Relaxed structures from a DFT study of an O vacancy near the interface of amorphous ZrO2 on amorphous Al2O3

They can include metastable forms and reference structures, such as a clean host or a free molecule. Learned potentials proposed many of the starting structures, and made any amorphous part.

A periodic cell (Al104O315Zr80, charge +2), relaxed in HSE06:
499
Lattice="11 11 0 -11 11 0 0 0 23.5601" pbc="T T T"
O 0.757 4.539 0.114
Zr 0.067 6.57 0.198
O 0.847 15.501 0.247
Zr 1.078 9.501 0.308
Zr 0.205 17.567 0.33
O -3.896 18.012 0.313
Zr 1.176 20.533 0.345
O 4.002 5.337 0.367
Zr -6.417 13.253 0.416
O -1.37 3.082 0.508
O -3.816 7.313 0.47
O -8.667 11.205 0.504
Zr 4.674 13.214 0.479
O 3.974 16.351 0.522
O 2.35 11.122 0.552
O -1.344 14.143 0.55
Zr -2.925 12.925 0.749
O -2.22 11.064 0.841
Zr 8.12 12.804 0.781
Zr -2.977 9.014 0.919
O -1.009 8.291 0.966
Zr 7.951 8.724 1.01
Zr 4.429 9.972 1.029
Zr -6.488 10.014 1.081
O -1.07 19.138 1.061
O 8.492 10.891 1.33
O 1.411 7.652 1.44
O 4.363 7.687 1.406
O -6.58 7.725 1.493
O -3.476 15.85 1.533
O 0.908 1.991 1.645
O -3.573 5.001 1.566
O 1.444 18.732 1.575
O 6.265 9.671 1.685
O 0.919 12.934 1.683
O -4.632 9.93 1.76
Zr 5.438 5.688 1.904
Zr -5.61 5.677 2.028
O 4.356 11.982 2.027
O -6.671 12.051 1.998
O -5.998 14.619 2.039
O -0.792 5.797 2.071
O 5 14.605 2.096
O -0.753 16.714 2.126
Zr 0.045 3.83 2.167
Zr 0.08 14.774 2.237
O 0.62 9.969 2.283
O 0.599 21.035 2.27
O -3.997 12.536 2.489
O -7.789 9.828 2.629
O 6.948 12.62 2.55
O 3.226 9.768 2.657
Zr -8.958 11.613 2.76
Zr 2.068 11.559 2.765
Zr -0.372 8.233 2.938
O -2.475 9.092 3.023
Zr -0.307 19.253 2.981
O 1.645 4.351 3.097
O 8.521 8.979 3.059
O 1.682 15.348 3.121
Zr 2.984 7.82 3.196
O -4.2 17.716 3.213
Zr -2.628 5.366 3.331
O 3.985 6.037 3.344
Zr 7.46 10.767 3.265
Zr 3.013 18.896 3.284
O -4.291 6.696 3.383
Zr -2.592 16.355 3.359
O 3.953 17.104 3.445
O -1.456 3.614 3.586
Zr -3.623 10.762 3.588
Zr -5.773 13.288 3.57
Zr 5.171 13.303 3.658
O -1.423 14.614 3.662
O 1.186 7.151 3.941
O 1.239 18.114 4.01
O -7.664 12.514 4.14
O 3.271 12.599 4.116
O -3.973 3.999 4.216
O -1.907 11.749 4.151
O -3.997 14.92 4.154
O -1.599 7.008 4.312
O 8.971 11.703 4.269
O -1.511 18.016 4.317
O 6.166 9.652 4.422
O -4.985 9.533 4.467
O 0.998 11.728 4.484
O -10.023 11.771 4.47
Zr 2.802 4.834 4.64
O -6.496 14.78 4.735
Zr 2.757 15.894 4.682
Zr 7.548 7.983 4.822
O 4.478 14.863 4.763
Zr -3.527 7.94 4.872
O -0.113 9.044 4.878
O 0.007 20.098 4.856
O 3.534 8.322 5.044
O -4.436 12.368 5.021
Zr -2.615 13.511 5
Zr 8.347 13.543 5.04
O -7.542 8.422 5.143
O 6.432 12.612 5.228
Zr -0.625 10.86 5.513
O -2.596 9.719 5.616
Zr 10.386 10.873 5.556
O -3.42 17.011 5.612
O 1.808 3.34 5.653
O 8.613 9.512 5.728
O 1.779 14.372 5.678
O -3.485 6.053 5.784
Zr 0.142 7.15 5.769
Zr 0.173 18.205 5.809
Zr -8.636 12.372 5.981
Zr 2.34 12.382 5.988
Zr -5.054 15.692 5.955
O 1.718 5.855 6.073
Zr 4.827 9.42 6.082
Zr 5.896 15.714 6.051
Zr -6.21 9.424 6.22
O 4.174 11.373 6.229
O 1.726 16.883 6.183
O -0.959 1.984 6.289
O -0.988 12.925 6.299
O 4.215 5.802 6.425
O -6.813 11.399 6.397
O -0.725 16.461 6.449
O -0.744 5.42 6.463
O 4.218 16.878 6.535
O -4.509 8.314 6.638
O 6.501 8.292 6.554
O -3.204 14.575 6.629
O -3.197 3.566 6.703
O -9.695 10.856 6.771
O 1.306 10.858 6.793
Zr 0.735 4.112 7.218
O -5.981 14.209 7.194
O 4.89 14.222 7.231
Zr 0.739 15.16 7.25
O 1.089 8.013 7.353
Zr 5.765 12.353 7.423
O 1.075 19.065 7.425
O -1.071 10.402 7.537
Zr -2.495 16.397 7.523
Zr -2.519 5.384 7.577
Zr 2.938 6.833 7.618
Zr 7.875 9.544 7.62
Zr -3.117 9.555 7.637
O 9.952 10.482 7.6
O 7.788 11.775 7.594
Zr -5.225 12.343 7.605
O -3.195 11.798 7.719
Zr 2.913 17.855 7.752
O 1.652 2.326 7.927
O -2.045 7.568 7.875
O 3.787 8.673 7.876
O 5.847 10.284 7.892
O 1.561 13.353 7.933
O -4.53 16.331 7.925
O -2.051 18.565 7.894
O -4.576 5.239 8.046
O -7.247 8.708 8.009
O -5.135 10.279 8.02
Zr -1.492 1.619 8.26
Zr -1.436 12.599 8.273
O -0.948 3.735 8.444
Zr 0.738 9.799 8.405
O -1.028 14.766 8.372
Zr 0.756 20.881 8.445
O 1.639 5.388 8.49
O 1.556 16.425 8.595
O 3.966 11.912 8.783
O -6.871 12.036 9.047
Zr -5.826 15.227 8.983
Zr 5.079 15.17 9.065
O 6.146 13.361 9.226
O -4.734 13.443 9.273
O 4.152 6.039 9.395
O -0.008 0.775 9.531
Zr 4.338 9.968 9.467
O 0.014 11.649 9.462
O 4.085 17.034 9.487
O -2.397 5.6 9.59
O -2.565 9.482 9.631
O 8.44 9.502 9.633
Zr -6.664 10.033 9.601
O -2.376 16.635 9.568
Zr 2.363 12.731 9.718
O 3.321 3.61 9.752
O 2.221 10.308 9.767
O -8.787 10.488 9.766
Zr -8.793 12.773 9.82
O 3.15 14.637 9.844
Zr -1.6 7.505 9.96
O 0.076 8.671 10.031
Zr -1.579 18.571 9.951
O 0.08 19.735 10.046
O -2.109 2.189 10.11
O 5.826 8.461 10.135
O 2.324 7.349 10.242
O -5.236 8.526 10.246
O -1.845 13.226 10.222
O 2.256 18.37 10.34
Zr 2.227 5.277 10.439
Zr -1.381 15.189 10.538
O 0.909 3.696 10.645
Zr -1.414 4.086 10.621
O 5.792 10.917 10.628
Zr 2.076 16.328 10.57
O -5.206 10.984 10.821
O 0.669 14.736 10.751
O -5.351 15.087 11.034
O -0.418 6.056 11.1
Zr 4.541 7.223 11.063
Zr -6.549 7.27 11.12
Zr 5.793 12.847 11.148
Zr -5.54 12.933 11.079
O 5.618 15.007 11.072
O -0.371 17.118 11.111
Zr 7.237 9.652 11.236
Zr -3.716 9.692 11.258
O 3.711 9.036 11.43
Zr -0.725 11.807 11.398
O 3.86 12.58 11.414
Zr 1.614 8.891 11.487
O -7.397 9.112 11.461
Zr 10.123 11.855 11.456
O -7.436 12.656 11.502
O -2.613 7.879 11.621
O 1.43 12.431 11.602
O -2.58 18.898 11.64
Zr 1.508 19.925 11.614
O 1.193 1.403 11.789
O -2.672 11.36 11.995
O 8.09 11.443 11.959
O -2.787 4.474 12.149
O -2.642 15.375 12.14
O -0.863 2.746 12.216
O 3.267 5.903 12.178
O 6.225 6.532 12.196
O -4.87 6.574 12.245
Al -4.369 15.806 12.227
Al -4.504 4.837 12.295
O -0.016 10.136 12.287
O 3.229 16.926 12.256
O -0.123 21.097 12.305
Al 0.841 3.168 12.365
Al 0.919 14.078 12.405
Al 2.837 12.188 12.834
O -0.57 13.253 12.838
Al -0.246 6.276 12.857
O -4.624 13.053 12.883
Al -0.235 17.249 12.891
O 1.151 7.439 12.96
Al -8.373 12.199 12.95
O 6.444 13.187 13.031
Al -3.474 7.371 13.143
Al -3.458 18.362 13.148
O 1.107 18.445 13.056
O 0.62 4.764 13.215
O -4.014 9.139 13.217
O 6.91 9.111 13.21
O 0.709 15.745 13.184
O 2.167 10.445 13.349
O -8.975 10.446 13.455
O 2.133 2.877 13.577
Al -2.963 12.235 13.568
Al 8.066 12.382 13.564
O 2.265 13.83 13.553
O -1.919 6.333 13.695
O -1.905 17.277 13.692
Al 2.73 6.583 13.777
O -6.855 11.626 13.802
O 4.286 11.595 13.822
O 9.777 11.771 13.851
Al 2.722 17.594 13.872
Al 0.39 10.594 14.01
O -4.358 15.571 13.978
O -4.427 4.68 14.065
Al 0.245 21.672 14.079
Al -2.638 4.589 14.153
O -7.502 8.209 14.192
O 3.564 8.151 14.204
Al -2.577 15.51 14.158
O -1.454 11.331 14.305
Al 3.585 9.989 14.439
Al -5.484 12.524 14.351
Al 5.587 12.557 14.449
O -2.444 13.75 14.437
O -2.378 2.857 14.465
Al -7.482 10.031 14.472
O 4.333 5.809 14.645
O -4.126 11.474 14.747
O 4.327 16.905 14.726
Al 1.425 4.075 14.83
O 6.989 11.487 14.766
Al 1.481 15.048 14.812
O 6.78 7.278 14.901
Al -4.194 9.705 14.883
Al 6.815 9.719 14.874
Al -0.818 13.066 14.912
O -4.248 7.438 14.963
O 0.796 12.109 15.027
O 0.797 1.185 15.125
Al -0.826 2.13 15.112
O 1.831 5.842 15.193
Al 4.935 7.452 15.198
Al -6.145 7.583 15.241
Al -5.611 15.534 15.172
O -0.043 9.49 15.306
Al 5.362 15.646 15.329
O 1.846 16.794 15.302
O -0.238 14.802 15.396
O -0.239 20.653 15.441
O -0.252 3.848 15.515
O -5.874 9.54 15.468
O 5.16 9.454 15.529
O -5.911 13.766 15.559
O 5.155 13.846 15.593
O 8.196 9.187 15.829
O 3.04 10.805 15.935
O -2.683 5.206 15.985
O -2.819 9.356 15.962
Al -1.428 10.567 16.036
O -7.918 10.864 16
O -2.605 16.202 15.997
Al -2.796 18.301 16.077
O 2.267 3.207 16.19
Al -2.864 7.454 16.15
Al 2.108 12.311 16.194
Al -8.851 12.368 16.238
O 2.259 14.163 16.185
O -1.139 7.137 16.412
O -1.054 18.067 16.419
O 9.565 12.238 16.509
O -1.363 12.314 16.522
Al -0.959 5.15 16.619
Al 9.264 10.439 16.573
Al -0.882 15.953 16.641
Al -0.058 8.493 16.741
Al -0.03 19.463 16.729
O -5.121 15.919 16.849
Al 1.849 6.237 16.905
O 4.535 7.151 16.913
O -6.683 7.448 16.894
O 5.754 15.907 17.092
Al 1.97 17.161 17.053
Al -6.642 10.308 17.205
Al 4.297 10.348 17.181
O 1.538 7.93 17.329
Al -5.612 13.419 17.38
Al 5.434 13.449 17.361
O -3.92 13.838 17.441
O 1.517 18.859 17.421
O 5.233 11.771 17.499
Al -3.427 15.546 17.507
Al -3.464 4.715 17.572
O 0.429 5.559 17.591
O 7.156 13.881 17.605
O -3.688 7.142 17.701
O -0.728 9.894 17.659
O -5.614 11.712 17.69
Al -2.352 13.11 17.672
O 0.445 16.412 17.712
O -3.609 18.309 17.687
O 7.95 11.014 17.803
Al 8.449 12.703 17.761
O 2.894 5.245 17.861
Al 4.594 5.417 17.927
O 2.412 12.509 17.909
O -8.421 12.585 17.934
O -1.661 14.778 17.873
O -0.709 20.721 17.861
Al 2.453 3.419 17.982
Al -5.405 7.653 18.021
Al 5.713 7.732 18.048
Al 2.463 14.328 17.98
O -1.607 4.326 18.111
O 3.014 16.168 18.065
O -5.385 9.378 18.164
O 5.456 9.404 18.274
O 2.917 10.049 18.375
O -8.02 10.059 18.415
O 4.286 14.193 18.579
O -6.62 14.471 18.565
Al 4.741 16.016 18.609
O -2.756 11.698 18.654
Al -4.118 10.463 18.764
Al 2.024 8.673 18.872
Al 6.827 10.314 18.907
Al 2.114 19.655 18.907
O 1.06 3.593 19.117
O -3.266 16.298 19.145
O 5.193 6.479 19.219
O 1.135 14.501 19.231
O -1.904 2.036 19.333
Al -0.001 5.103 19.292
O -3.462 5.187 19.336
O -5.822 6.593 19.331
Al -2.968 7.067 19.425
Al -0.477 10.454 19.355
Al 2.629 11.489 19.414
Al -2.921 18.11 19.4
O -3.188 9.028 19.5
Al -8.322 11.532 19.457
Al 0.193 15.993 19.454
Al -0.324 21.408 19.458
O -1.262 6.807 19.666
O 7.626 8.911 19.698
O 0.509 9.007 19.73
O 0.8 11.639 19.709
O -10.143 11.671 19.72
Al -2.292 3.831 19.785
O -1.265 17.889 19.871
O 0.656 19.999 19.875
O 1.055 6.258 20.228
O 2.942 7.966 20.185
O 2.965 18.906 20.24
O 6.649 11.447 20.294
O -3.331 13.772 20.287
Al 1.002 2.352 20.373
O -4.39 11.11 20.441
O -8.231 13.095 20.398
Al -2.551 15.345 20.435
O 5.253 15.447 20.434
O 1.097 17.2 20.388
Al -2.876 12.073 20.491
O 2.75 12.961 20.467
Al 1.016 13.239 20.461
Al -6.941 14.3 20.534
Al -0.046 7.6 20.625
O 9.439 10.782 20.628
Al 3.927 14.224 20.619
O -0.844 4.243 20.748
O 3.71 10.653 20.742
O -1.465 10.988 20.719
Al 8.234 12.266 20.718
O -7.395 10.62 20.817
O -0.837 15.193 20.775
Al 0.049 18.601 20.755
Al 5.632 6.118 20.899
Al -5.195 6.115 21.043
Al 2.624 6.347 21.007
O -3.816 7.221 21.012
O 7.748 13.995 21.025
O -5.546 15.408 20.965
Al 2.719 17.303 21.122
O -3.86 17.968 21.056
Al -3.815 8.991 21.188
O 2.953 4.589 21.255
Al 3.917 8.94 21.347
Al 7.18 8.696 21.396
Al -7.108 8.891 21.408
O -5.901 13.076 21.415
O 2.929 15.512 21.424
Al -5.846 11.231 21.48
Al 5.23 11.322 21.455
O 5.024 13.248 21.64
O 5.614 9.387 21.68
Al -4.464 14.173 21.698
O 4.372 6.979 21.815
O -5.452 9.339 21.769
Al 6.34 14.501 21.834
O -6.619 6.912 21.895
O 0.44 2.444 22.074
O 0.512 13.475 22.145
O -3.282 15.515 22.067
O 0.165 8.072 22.32
O -2.715 12.371 22.313
O -4.454 5.146 22.423
Al 9.461 10.619 22.39
O 0.25 19.134 22.441
O -2.697 9.469 22.468
O 8.398 12.008 22.493
Al -0.665 3.885 22.555
O 8.348 9.242 22.597
Al -1.633 10.932 22.552
Al -0.543 14.897 22.65
O 2.066 6.389 22.759
O 2.111 17.391 22.871
O -1.556 5.535 22.955
O 3.154 8.89 23.045
O 0.094 11.044 23.041
O -1.29 16.614 22.975
Al 2.539 4.567 23.053
O -7.82 8.883 23.129
O -10.976 10.977 23.088
O 5.098 11.347 23.24
Al 2.583 15.527 23.214
O -5.946 11.38 23.255
O 2.761 2.809 23.372
Al 1.245 1.569 23.465
Al -3.226 5.756 23.514
Al 3.583 7.082 23.475
Al 1.298 12.521 23.515
O -4.567 13.828 23.463
O 2.824 13.754 23.499
O 6.564 13.776 23.518
Al -2.988 16.525 23.489
Al 3.651 18.089 23.557

A periodic cell (Al104O315Zr80, charge +1, net moment 1 μB), relaxed in HSE06:
499
Lattice="11 11 0 -11 11 0 0 0 23.5601" pbc="T T T"
Al 3.566 18.111 0.014
Al 3.324 7.127 0.082
O 0.747 4.499 0.165
Zr 0.065 6.542 0.2
O 0.758 15.53 0.171
Zr 0.067 17.567 0.249
O -3.765 7.335 0.42
Zr 1.106 9.463 0.352
Zr -6.329 13.241 0.382
Zr 1.147 20.488 0.394
O -1.37 3.075 0.534
O 3.808 5.399 0.528
O 7.075 7.204 0.463
Zr 4.654 13.22 0.451
O -1.361 14.109 0.537
O 3.881 16.377 0.544
O 2.337 11.127 0.601
O -8.673 11.158 0.554
Zr -2.866 12.829 0.771
Zr 8.138 12.788 0.825
O -2.137 10.962 0.878
O -0.882 8.283 1.049
Zr 8.002 8.866 1.043
Zr -2.908 8.994 0.999
Zr -6.465 10.009 1.083
Zr 4.458 9.973 1.061
O -1.016 19.212 1.071
O 1.687 7.56 1.276
O 4.386 7.75 1.442
O 8.553 10.919 1.395
O -6.58 7.737 1.473
O 1.45 18.631 1.478
O -3.582 5.036 1.587
O -3.56 15.961 1.568
O 0.907 1.969 1.669
O 0.886 12.939 1.676
O 6.288 9.783 1.75
O -4.594 9.921 1.756
Zr 5.373 5.783 1.901
Zr -5.649 5.689 2.006
O -6.619 12.044 1.962
O 4.353 12.034 2.016
O -5.963 14.624 1.976
O -0.774 5.827 2.112
O 4.999 14.625 2.058
O -0.785 16.78 2.108
Zr 0.039 3.819 2.182
Zr 0.04 14.794 2.199
O 0.673 20.927 2.344
O 0.735 9.844 2.358
O -3.98 12.528 2.497
O 6.965 12.612 2.597
O -7.73 9.828 2.656
O 3.309 9.828 2.727
Zr -8.929 11.593 2.758
Zr 2.089 11.569 2.769
Zr -0.313 19.117 3.035
O 1.614 4.343 3.144
Zr -0.38 8.146 3.062
O -2.477 9.049 3.076
O 8.485 8.954 3.104
O 1.632 15.334 3.119
O 6.697 6.697 3.343
Zr 2.976 7.889 3.256
Zr 2.973 18.898 3.287
Zr -2.667 5.35 3.375
O 3.943 6.096 3.374
O -4.33 6.701 3.394
Zr 7.436 10.76 3.39
Zr -2.671 16.35 3.364
O 3.922 17.114 3.426
Zr -5.775 13.342 3.54
O -1.501 3.598 3.562
Zr -3.639 10.767 3.62
Zr 5.181 13.333 3.636
O -1.473 14.607 3.588
O 1.205 7.173 3.934
O 1.238 18.094 4.007
O -1.9 11.749 4.12
O -7.663 12.541 4.104
O 3.296 12.572 4.131
O 9.037 11.711 4.227
O -4.019 14.902 4.173
O 6.976 14.958 4.206
O -1.628 6.987 4.358
O -1.578 17.971 4.353
O -4.998 9.504 4.467
O 6.106 9.603 4.473
O -10.003 11.744 4.47
O 0.99 11.729 4.469
Zr 2.758 4.918 4.657
O -6.521 14.838 4.697
O 4.441 14.887 4.726
Zr 2.698 15.941 4.67
Zr -3.535 7.931 4.873
Zr 7.503 7.954 4.868
O -0.071 19.997 4.936
O -0.172 8.991 4.991
O -4.447 12.353 5.007
Zr -2.616 13.503 4.977
Zr 8.352 13.508 5.011
O 3.505 8.339 5.147
O -7.548 8.4 5.155
O 6.457 12.511 5.187
Zr 10.408 10.838 5.532
Zr -0.616 10.871 5.505
O -2.63 9.784 5.585
O 1.869 3.364 5.681
O -3.465 6.003 5.722
O 8.534 9.607 5.681
O 1.823 14.373 5.686
O -3.452 16.982 5.677
Zr -0.037 7.151 6.025
Zr -8.64 12.375 5.961
Zr 2.335 12.381 5.983
Zr -5.093 15.699 5.978
Zr 5.874 15.734 6.005
Zr -0.027 18.148 6.01
O 1.65 5.91 6.124
Zr 4.807 9.441 6.143
Zr -6.223 9.423 6.2
O 1.646 16.899 6.191
O -0.972 1.952 6.269
O -0.752 5.197 6.289
O -6.827 11.397 6.327
O 4.144 11.401 6.309
O -1.003 12.919 6.271
O -0.747 16.189 6.294
O 4.188 5.827 6.444
O 4.187 16.889 6.487
O 6.528 8.323 6.642
O -3.25 14.491 6.644
O -3.237 3.505 6.679
O -4.464 8.321 6.661
O -9.7 10.86 6.778
O 1.267 10.868 6.776
Zr 0.769 4.124 7.218
O -6.066 14.232 7.201
O 4.908 14.262 7.208
Zr 0.763 15.132 7.252
O 1.141 8.083 7.416
O 1.128 19.087 7.431
Zr -2.461 5.28 7.515
Zr 5.758 12.413 7.452
Zr -2.455 16.277 7.513
Zr 2.922 6.887 7.63
O -1.59 7.332 7.627
Zr -3.183 9.721 7.572
Zr 7.831 9.709 7.575
O -1.103 10.453 7.553
O 9.938 10.476 7.588
O 7.794 11.819 7.643
Zr -5.287 12.386 7.566
O -3.246 11.824 7.694
Zr 2.896 17.884 7.699
O -1.589 18.296 7.653
O 1.587 2.31 7.926
O 3.805 8.714 7.948
O 5.838 10.356 7.918
O 1.571 13.309 7.933
O -4.535 5.286 7.978
O -7.223 8.719 7.991
O -5.172 10.319 7.969
O -4.527 16.278 7.954
Zr -1.424 1.624 8.247
Zr -1.449 12.611 8.261
O -0.953 3.745 8.414
Zr 0.725 9.862 8.436
O -0.976 14.732 8.41
O 1.595 5.453 8.515
Zr 0.751 20.867 8.452
O 1.57 16.456 8.567
O -6.967 12 8.938
O 4.019 12.008 8.905
Zr -5.867 15.244 9.022
Zr 5.136 15.235 9.033
O 6.187 13.425 9.227
O -4.819 13.435 9.268
O 4.117 6.066 9.427
O 0.011 0.738 9.524
O -2.374 5.595 9.541
O -2.632 9.27 9.48
O 8.382 9.262 9.481
Zr 4.324 10.04 9.523
O -0.033 11.698 9.516
O 4.114 17.058 9.471
Zr -6.682 10.028 9.586
O -2.377 16.582 9.55
O 3.252 3.63 9.747
O -8.797 10.429 9.801
O 2.197 10.423 9.762
Zr -8.754 12.781 9.793
Zr 2.284 12.771 9.779
O 3.245 14.632 9.764
Zr -1.533 7.452 9.902
Zr -1.527 18.444 9.909
O 0.07 8.7 10.029
O 0.075 19.701 10.035
O -2.033 2.193 10.106
O -2.032 13.194 10.119
O -5.237 8.513 10.216
O 5.774 8.512 10.174
O 2.306 7.395 10.313
O 2.303 18.388 10.336
Zr 2.179 5.324 10.462
Zr 2.18 16.317 10.5
O 0.857 3.734 10.639
Zr -1.387 4.075 10.615
O 0.84 14.748 10.65
Zr -1.388 15.074 10.619
O -5.175 10.968 10.724
O 5.833 10.958 10.681
O -0.373 6.073 11.089
Zr -6.533 7.28 11.133
Zr 4.466 7.296 11.09
Zr -5.432 12.909 11.13
Zr 5.61 12.894 11.098
O -5.415 15.063 11.07
O 5.608 15.053 11.068
O -0.384 17.072 11.117
Zr -3.708 9.626 11.193
Zr 7.288 9.622 11.182
O 3.66 9.141 11.429
Zr -0.813 0.866 11.457
O -7.347 9.125 11.472
Zr -0.809 11.864 11.461
O -7.334 12.607 11.473
O 3.703 12.605 11.461
O -2.55 7.855 11.578
Zr 1.56 8.948 11.557
O -2.548 18.858 11.593
Zr 1.546 19.94 11.586
O 1.293 12.448 11.731
O 1.27 1.446 11.752
O -2.769 11.347 11.917
O 8.221 11.349 11.912
O -2.75 4.481 12.13
O -2.766 15.465 12.13
O -0.825 2.747 12.245
O 3.256 5.908 12.193
O -4.829 6.575 12.224
O 6.167 6.581 12.201
O 3.248 16.904 12.24
Al -4.469 4.841 12.28
O -0.047 10.117 12.285
O -0.815 13.744 12.26
Al -4.485 15.853 12.27
O -0.064 21.107 12.287
Al 0.878 3.193 12.363
Al 0.888 14.181 12.361
Al -0.222 6.288 12.858
Al -8.302 12.223 12.933
Al 2.727 12.217 12.914
O -4.561 13.093 12.937
O 6.458 13.118 12.919
Al -0.229 17.273 12.882
O 1.139 7.468 13.003
O 1.125 18.454 13.041
Al -3.427 7.358 13.114
Al -3.447 18.36 13.113
O 0.671 4.793 13.214
O -3.98 9.116 13.17
O 6.966 9.114 13.15
O 0.686 15.781 13.233
O -8.91 10.454 13.387
O 2.105 10.472 13.401
O 2.196 2.906 13.543
Al -2.91 12.331 13.504
Al 8.1 12.35 13.497
O 2.206 13.89 13.55
O -1.889 6.33 13.684
O -1.9 17.3 13.7
Al 2.75 6.59 13.796
O -1.195 11.748 13.845
O 4.231 11.655 13.833
O 9.804 11.749 13.842
Al 2.73 17.577 13.847
O -6.805 11.657 13.856
O -4.384 4.647 14.044
O -4.393 15.632 14.034
Al -2.594 4.572 14.138
O -7.463 8.176 14.144
O 3.562 8.197 14.114
Al 0.303 10.668 14.059
Al -2.609 15.55 14.098
Al 0.296 21.661 14.057
O -2.362 2.834 14.432
Al -7.449 10.004 14.423
Al 3.575 10.02 14.426
Al -5.402 12.516 14.415
Al 5.612 12.549 14.391
O -2.368 13.825 14.434
O 4.372 5.884 14.647
O -3.985 11.462 14.708
O 7.015 11.483 14.698
O 4.353 16.875 14.707
Al 1.499 4.076 14.839
Al -4.143 9.688 14.846
Al 6.849 9.714 14.816
Al 1.499 15.05 14.841
O 6.78 7.333 14.892
O -4.212 7.365 14.913
O 0.84 1.182 15.053
Al -0.792 2.124 15.071
O 0.842 12.192 15.064
Al -0.794 13.109 15.063
O 1.935 5.822 15.238
Al -6.097 7.555 15.195
Al 4.907 7.55 15.172
Al -5.633 15.617 15.275
Al 5.403 15.634 15.31
O 1.881 16.798 15.303
O -5.832 9.509 15.396
O 5.184 9.509 15.426
O -0.215 9.665 15.416
O -0.193 20.631 15.415
O -0.196 3.833 15.485
O -5.813 13.826 15.545
O -0.194 14.813 15.496
O 5.217 13.834 15.556
O 8.23 9.209 15.796
O -2.812 9.232 15.926
O -2.593 5.216 15.968
O -8.01 10.712 15.957
O 3.044 10.778 15.955
O -2.61 16.161 16.008
Al -2.804 7.34 16.099
Al -2.827 18.358 16.089
O 2.349 3.155 16.158
Al -8.84 12.287 16.213
Al 2.156 12.305 16.228
O 2.344 14.166 16.192
O -1.044 7.102 16.393
O -1.069 18.046 16.418
Al 9.306 10.442 16.544
O 9.63 12.236 16.493
O -1.352 12.273 16.514
Al -0.801 5.181 16.61
Al -1.708 10.494 16.613
Al -0.873 16.06 16.63
Al 0.015 8.489 16.706
Al -0.004 19.443 16.711
O 4.304 7.403 16.829
O -6.628 7.452 16.863
Al 2.181 6.246 16.975
O -5.204 15.918 17.023
Al 2.039 17.153 17.043
Al -6.686 10.217 17.147
O 5.821 15.907 17.066
Al 4.328 10.304 17.174
Al -5.612 13.353 17.311
Al 5.493 13.422 17.321
O 1.582 7.917 17.35
O -5.817 11.695 17.37
Al -3.485 15.536 17.443
O 1.536 18.833 17.413
Al -3.385 4.689 17.527
O 0.659 5.5 17.544
O 5.258 11.752 17.46
O 7.224 13.872 17.54
O -3.914 13.788 17.581
O -3.625 7.125 17.688
Al 8.501 12.689 17.739
O 0.495 16.404 17.689
O -3.683 18.314 17.653
O 7.991 11.015 17.779
Al -2.399 12.887 17.78
O -0.689 20.699 17.832
Al 2.461 3.363 17.944
O -0.662 9.737 17.852
O -2.933 11.149 17.887
O -8.587 12.511 17.921
O 2.446 12.503 17.942
O 3.122 5.17 18.021
Al -5.351 7.638 18.007
Al 5.574 7.659 17.987
Al 2.548 14.318 17.978
O -1.663 14.76 18.005
O -1.472 4.363 18.105
O 3.08 16.174 18.074
O -5.412 9.364 18.187
O 5.508 9.376 18.228
O -8.038 10.022 18.404
O 2.957 10.044 18.392
O -6.683 14.162 18.548
O 4.362 14.183 18.548
Al 4.812 4.992 18.568
Al 4.821 16.001 18.603
Al 2.107 8.639 18.888
Al -4.066 10.257 18.855
Al 6.863 10.285 18.875
Al 2.114 19.623 18.91
O 1.115 3.543 19.135
O -3.295 16.273 19.074
Al 0.108 5.067 19.238
O 1.221 14.503 19.227
O -1.891 2.048 19.321
O -3.402 5.125 19.283
O -5.738 6.583 19.338
O 5.243 6.574 19.31
Al -2.934 6.959 19.437
Al -8.354 11.489 19.428
Al 2.696 11.466 19.448
Al 0.322 16.011 19.426
Al -2.962 18.096 19.374
Al -0.338 21.376 19.44
Al -0.329 10.375 19.483
O -3.243 8.88 19.635
O -1.21 6.789 19.664
O 7.711 8.94 19.678
Al -2.237 15.048 19.735
O -1.254 17.872 19.72
Al -2.212 3.826 19.78
O -10.17 11.623 19.753
O 0.872 11.612 19.778
O 0.653 8.968 19.86
O 0.657 19.981 19.863
O 1.145 6.214 20.189
O 3.026 7.923 20.186
O 3.022 18.922 20.231
O -4.343 11.384 20.252
O 6.669 11.443 20.277
O 1.142 17.25 20.336
Al 0.968 2.304 20.388
O -8.277 12.996 20.443
O -5.649 15.42 20.356
O 5.295 15.433 20.427
O 2.8 12.962 20.484
Al 1.063 13.24 20.458
Al -7.043 14.205 20.53
Al 0.032 7.523 20.638
O 9.445 10.804 20.613
O -1.531 10.915 20.628
Al -2.789 12.221 20.618
Al 3.965 14.23 20.637
Al 8.244 12.271 20.719
O -3.251 13.983 20.665
O -0.787 15.226 20.701
Al -0.002 18.579 20.682
O -0.769 4.212 20.752
O -7.295 10.637 20.764
O 3.743 10.617 20.761
Al 2.714 6.304 21.016
O 7.806 14.019 21.046
Al -5.219 6.067 21.097
Al 5.73 6.081 21.095
O -3.723 7.01 21.099
Al 2.739 17.337 21.116
O -3.765 18.014 21.051
O 3.014 4.521 21.339
Al -3.728 8.742 21.336
Al 7.245 8.73 21.369
Al -7.038 8.918 21.384
Al 3.968 8.867 21.386
Al -5.753 11.274 21.417
O 2.957 15.536 21.407
Al 5.259 11.276 21.458
O -5.941 13.209 21.535
O -5.337 9.369 21.634
O 5.661 9.376 21.69
O 5.055 13.245 21.652
Al -4.604 14.426 21.706
O -6.602 6.933 21.922
O 4.349 6.94 21.916
Al 6.385 14.46 21.875
O 0.452 2.41 22.11
O 0.482 13.464 22.122
O 0.112 8.025 22.339
Al 9.495 10.639 22.366
O -2.573 12.25 22.37
O -4.473 16.039 22.416
O 0.123 19.07 22.381
O -4.537 5.094 22.518
O -2.602 9.361 22.508
Al -1.564 10.812 22.53
O 8.424 12.018 22.505
Al -0.656 3.849 22.571
O 8.382 9.284 22.597
Al -0.62 14.87 22.606
O 1.983 6.326 22.68
O 2.06 17.406 22.815
O -1.548 16.495 22.935
O -1.558 5.494 22.965
O 0.145 10.993 22.992
Al 2.518 4.543 23.111
O -7.801 8.904 23.096
O 3.128 8.914 23.053
O 0.043 21.94 23.103
O -5.908 11.338 23.202
O 5.081 11.34 23.24
Al 2.529 15.551 23.188
O -4.413 13.732 23.407
O -8.203 13.774 23.428
Al 1.286 1.552 23.495
Al -3.233 5.743 23.512
Al 1.283 12.514 23.511
O 6.578 13.729 23.546
O 2.786 13.774 23.48
Al -3.234 16.67 23.501
